Relaxed surfaces of Ca3La2C10 (Immm)

Miller indices refer to the conventional cell with roughly a = 3.9 Å, b = 19.4 Å, c = 6.4 Å. A slab's termination, or an adsorbate's site, needn't be the most stable one. Unless it was free, the lattice is the bulk crystal's, which may come from another functional.

A (150) slab (40 C, 12 Ca and 8 La atoms), relaxed in r2SCAN:
60
Lattice="6.4831 0 0 -3.2416 13.7649 0 0 0 23.9846" pbc="T T F"
C 2.611 0.037 7.836
C 3.872 0.037 7.836
C -0.631 2.819 7.848
C 0.631 2.819 7.848
C 2.609 5.535 7.848
C 3.874 5.535 7.848
C -0.631 8.305 7.818
C 0.631 8.305 7.818
C -2.605 11.074 7.848
C 2.605 11.074 7.848
La 3.242 8.323 7.924
La 0 0.087 7.957
Ca 3.242 2.756 7.977
Ca 0 5.552 8.037
Ca 0 11.046 8.035
Ca 3.242 -0.001 10.606
C 0.637 0.068 10.615
C 5.846 0.068 10.615
C 2.606 2.758 10.592
C 3.877 2.758 10.592
Ca 0 8.29 10.617
C 2.594 8.306 10.568
C 3.889 8.306 10.568
C -0.632 11.054 10.642
C 0.632 11.054 10.642
Ca 0 2.836 10.66
C -0.632 5.542 10.651
C 0.632 5.542 10.651
La 3.242 5.538 10.658
La 3.242 11.065 10.656
C -0.632 2.78 13.343
C 0.632 2.78 13.343
La 3.242 2.768 13.329
C -0.632 8.292 13.334
C 0.632 8.292 13.334
La 3.242 8.295 13.327
Ca 0 10.997 13.324
C 2.605 0.001 13.369
C 3.878 0.001 13.369
Ca 0 0.069 13.378
Ca 0 5.543 13.367
C 2.594 5.528 13.417
C 3.889 5.528 13.417
C -2.606 11.075 13.392
C 2.606 11.075 13.392
Ca 0 8.281 15.948
Ca 0 2.787 15.95
Ca 3.242 11.077 16.007
La 0 13.746 16.028
C 0.631 0.031 16.149
C 5.852 0.031 16.149
C 2.605 2.76 16.136
C 3.879 2.76 16.136
La 3.242 5.51 16.06
C 2.609 8.298 16.137
C 3.874 8.298 16.137
C -0.631 11.014 16.136
C 0.631 11.014 16.136
C -0.631 5.528 16.167
C 0.631 5.528 16.167

A (130) slab (40 C, 12 Ca and 8 La atoms), relaxed in r2SCAN with the first 24 atoms held:
60
Lattice="6.4831 0 0 -3.2416 11.3376 0 0 0 28.3667" pbc="T T F"
Ca 0 3.274 11.822
C 2.608 3.363 11.876
C 3.875 3.363 11.876
C 0.631 0.65 12.518
C 5.852 0.65 12.518
La 3.242 0.685 12.539
C -0.641 9.322 13.19
C 0.641 9.322 13.19
Ca 3.242 9.322 13.19
La 0 6.622 13.841
C 2.61 6.657 13.862
C 3.873 6.657 13.862
C -0.634 3.944 14.505
C 0.634 3.944 14.505
Ca 3.242 4.033 14.558
Ca 0 1.259 15.164
C 2.608 1.348 15.218
C 3.875 1.348 15.218
C -2.61 9.972 15.861
La 0 10.007 15.882
C 2.61 9.972 15.861
C -0.641 7.307 16.533
C 0.641 7.307 16.533
Ca 3.242 7.307 16.533
C -0.63 7.791 7.758
C 0.63 7.791 7.758
Ca 3.242 7.668 8.031
Ca 0 5.249 8.634
C 2.61 5.232 8.557
C 3.873 5.232 8.557
C -0.631 2.623 9.171
C 0.631 2.623 9.171
La 3.242 2.657 9.273
C 2.603 0.031 9.848
C 3.88 0.031 9.848
Ca 0 0.085 10.011
La 0 8.719 10.319
C 2.61 8.694 10.439
C 3.873 8.694 10.439
C -0.634 5.987 11.169
C 0.634 5.987 11.169
Ca 3.242 6.013 11.267
La 0 4.615 17.127
C 2.61 4.617 17.174
C 3.873 4.617 17.174
C 0.636 1.932 18.008
C 5.847 1.932 18.008
Ca 3.242 1.977 18.071
Ca 3.242 10.504 18.376
C -0.633 10.636 18.586
C 0.633 10.636 18.586
La 0 7.939 19.148
C 2.61 7.992 19.228
C 3.873 7.992 19.228
Ca 3.242 5.335 19.692
C -0.645 5.376 19.812
C 0.645 5.376 19.812
La 0 2.95 20.476
C 2.61 2.841 20.678
C 3.873 2.841 20.678
